Relaxed point defects in Ba3V2O8 (R-3m)

Each is one defect in a periodic cell, named by the atoms that it adds and removes. Nearby atoms may have rearranged, and its site needn't be the most stable one. Unless it was free, the lattice is the bulk crystal's, which may come from another functional.

One interstitial H atom (Ba12HO32V8, charge +1), loosely relaxed in HSE06:
53
Lattice="-5.7897 -3.3427 7.1145 0 6.6854 7.1145 -5.7897 3.3427 -7.1145" pbc="T T T"
O -4.28 2.49 -5.028
O -5.743 5.07 -5.004
O -7.302 2.471 -4.938
Ba -5.741 3.36 -2.806
V -8.621 1.69 -1.619
V -2.899 1.673 -1.589
V -5.79 6.665 -1.585
H -7.105 2.584 -0.059
O -6.186 3.159 -0.124
O -2.892 1.614 0.101
O -8.295 1.867 0.086
O -5.881 6.646 0.105
V -5.807 3.329 1.628
O -4.38 4.147 1.97
O -10.134 4.136 2.144
O -4.311 -0.899 2.169
O -7.282 -0.829 2.159
O -5.744 1.757 2.22
O -1.353 4.155 2.168
O -8.698 6.733 2.161
O -2.869 6.76 2.17
O -7.129 4.146 2.267
Ba -8.703 1.648 2.742
Ba -2.851 1.676 2.707
Ba -5.759 6.711 2.712
Ba -5.78 -0.025 4.394
Ba -8.697 5.016 4.398
Ba -2.858 5.028 4.363
O -2.891 -0.079 4.87
O -7.125 2.534 4.894
O -1.36 2.491 4.916
O -4.332 2.57 4.919
O -5.729 4.96 4.908
O -7.289 7.541 4.862
O -4.303 7.572 4.949
O -8.709 -0.043 4.99
O -10.157 2.529 5
V -5.745 3.351 5.487
O -5.769 0.059 6.994
O -8.58 4.973 6.995
O -2.89 5.02 7.013
Ba -8.469 1.777 7.087
Ba -2.91 1.755 7.09
Ba -5.748 6.566 7.091
Ba -0.152 6.63 7.109
O -5.776 3.348 7.183
V -5.752 0.011 8.683
V -8.652 5.022 8.684
V -2.902 5.004 8.708
Ba -5.776 3.335 9.85
O -7.292 4.225 12.038
O -5.79 1.597 12.072
O -4.264 4.206 12.231

One interstitial H atom (Ba12HO32V8, atomic moments summing to 0.9 μB), loosely relaxed in HSE06:
53
Lattice="-5.7897 -3.3427 7.1145 0 6.6854 7.1145 -5.7897 3.3427 -7.1145" pbc="T T T"
O -7.293 2.471 -4.954
O -4.281 2.498 -5.009
O -5.75 5.061 -5.004
Ba -5.771 3.345 -2.806
V -8.661 1.676 -1.618
V -2.897 1.673 -1.607
V -5.777 6.669 -1.607
O -6.167 3.119 -0.166
H -7.026 2.62 -0.108
Ba -8.652 5.056 0.006
O -2.893 1.622 0.086
O -8.444 1.795 0.087
O -5.826 6.676 0.086
V -5.78 3.338 1.686
O -4.308 -0.908 2.145
O -7.283 -0.82 2.145
O -10.127 4.12 2.133
O -4.289 4.191 2.091
O -5.662 1.683 2.221
O -1.331 4.166 2.167
O -7.152 4.27 2.225
O -8.718 6.74 2.151
O -2.847 6.774 2.166
Ba -8.661 1.675 2.732
Ba -2.902 1.702 2.702
Ba -5.756 6.652 2.703
Ba -2.893 5.004 4.346
Ba -5.772 0.012 4.365
Ba -8.655 5.009 4.366
O -2.905 -0.08 4.881
O -7.144 2.545 4.93
O -1.371 2.507 4.927
O -7.306 7.536 4.878
O -4.303 7.572 4.936
O -8.701 -0.048 4.967
O -10.165 2.511 4.965
O -4.35 2.559 4.978
O -5.735 4.961 4.975
V -5.758 3.348 5.538
O -5.781 0.039 6.988
O -8.621 4.991 6.99
O -2.866 5.013 6.997
Ba -8.557 1.731 7.131
Ba -0.106 6.63 7.1
Ba -5.75 6.668 7.12
O -5.815 3.318 7.233
V -5.748 -0.001 8.679
V -8.66 5.034 8.68
V -2.896 5.004 8.693
Ba -5.772 3.341 9.854
O -5.772 1.599 12.048
O -7.291 4.211 12.037
O -4.295 4.2 12.166

One interstitial H atom (Ba12HO32V8, charge -1), relaxed in HSE06:
53
Lattice="-5.7897 -3.3427 7.1145 0 6.6854 7.1145 -5.7897 3.3427 -7.1145" pbc="T T T"
O -7.308 2.518 -4.946
O -4.272 2.512 -4.94
O -5.789 5.086 -4.883
Ba -5.79 3.358 -2.657
V -8.687 1.654 -1.578
V -2.891 1.653 -1.578
V -5.79 6.863 -1.525
O -5.78 2.745 -0.124
Ba -5.791 0.042 0.031
Ba -8.679 4.964 0.044
Ba -2.912 4.959 0.04
O -8.747 1.626 0.113
O -2.82 1.626 0.113
O -5.781 7.373 0.09
H -5.804 4.956 0.555
V -5.792 3.294 1.509
O -8.637 6.749 2.108
O -2.938 6.745 2.108
O -7.287 -0.885 2.199
O -4.291 -0.878 2.205
O -7.265 3.945 2.18
O -4.322 3.947 2.17
O -10.187 4.158 2.171
O -1.401 4.152 2.172
O -5.799 1.705 2.283
Ba -5.791 6.637 2.591
Ba -8.649 1.675 2.759
Ba -2.93 1.676 2.759
Ba -5.791 0.01 4.405
Ba -8.648 5.012 4.372
Ba -2.931 5.012 4.373
O -5.792 4.927 4.934
O -7.313 7.514 4.941
O -8.723 -0.062 4.986
O -2.857 -0.061 4.987
O -7.188 2.504 5.026
O -4.393 2.507 5.008
O -4.265 7.51 4.95
O -10.177 2.647 5.104
O -1.406 2.65 5.117
V -5.788 3.332 5.555
O -5.788 -0.033 7.04
O -8.617 5.113 7.004
O -2.963 5.117 7.004
Ba -5.791 -3.295 7.122
O -5.776 3.364 7.245
V -5.791 -0.002 8.734
V -8.685 5.039 8.69
V -2.895 5.043 8.69
Ba -5.79 3.381 9.83
O -5.793 1.662 11.871
O -7.281 4.228 12.04
O -4.298 4.227 12.048

One interstitial H atom (Ba12HO32V8, charge -2, atomic moments summing to 0.9 μB), loosely relaxed in HSE06:
53
Lattice="-5.7897 -3.3427 7.1145 0 6.6854 7.1145 -5.7897 3.3427 -7.1145" pbc="T T T"
O -7.311 2.527 -4.953
O -4.271 2.522 -4.94
O -5.79 5.092 -4.887
Ba -5.789 3.363 -2.676
V -8.692 1.65 -1.589
V -2.884 1.647 -1.588
V -5.791 6.867 -1.506
O -5.781 2.666 -0.204
Ba -5.789 0.065 0.061
O -8.769 1.625 0.104
O -2.797 1.627 0.105
Ba -8.637 4.935 0.072
Ba -2.95 4.926 0.068
O -5.789 7.387 0.111
H -5.795 4.949 0.414
V -5.79 3.328 1.426
O -2.941 6.746 2.101
O -8.639 6.751 2.103
O -7.287 -0.906 2.2
O -4.291 -0.899 2.21
O -7.283 4.021 2.232
O -4.297 4.02 2.224
O -10.192 4.169 2.168
O -1.391 4.167 2.172
O -5.793 1.654 2.303
Ba -5.792 6.544 2.583
Ba -8.551 1.713 2.742
Ba -3.028 1.712 2.743
Ba -5.79 0.039 4.38
Ba -8.634 4.995 4.36
Ba -2.947 4.995 4.361
O -7.331 7.494 4.929
O -4.246 7.488 4.939
O -8.719 -0.069 4.975
O -2.858 -0.065 4.979
O -5.793 4.922 4.978
O -7.19 2.501 5.075
O -4.393 2.501 5.062
O -10.175 2.663 5.114
O -1.41 2.668 5.121
V -5.789 3.329 5.599
O -5.789 -0.041 7.037
O -8.632 5.125 7.002
O -2.961 5.123 7.002
Ba -5.788 -3.28 7.134
O -5.78 3.368 7.287
V -5.791 -0.001 8.731
V -8.693 5.04 8.688
V -2.891 5.043 8.687
Ba -5.791 3.378 9.846
O -5.789 1.664 11.889
O -7.273 4.226 12.032
O -4.306 4.229 12.039
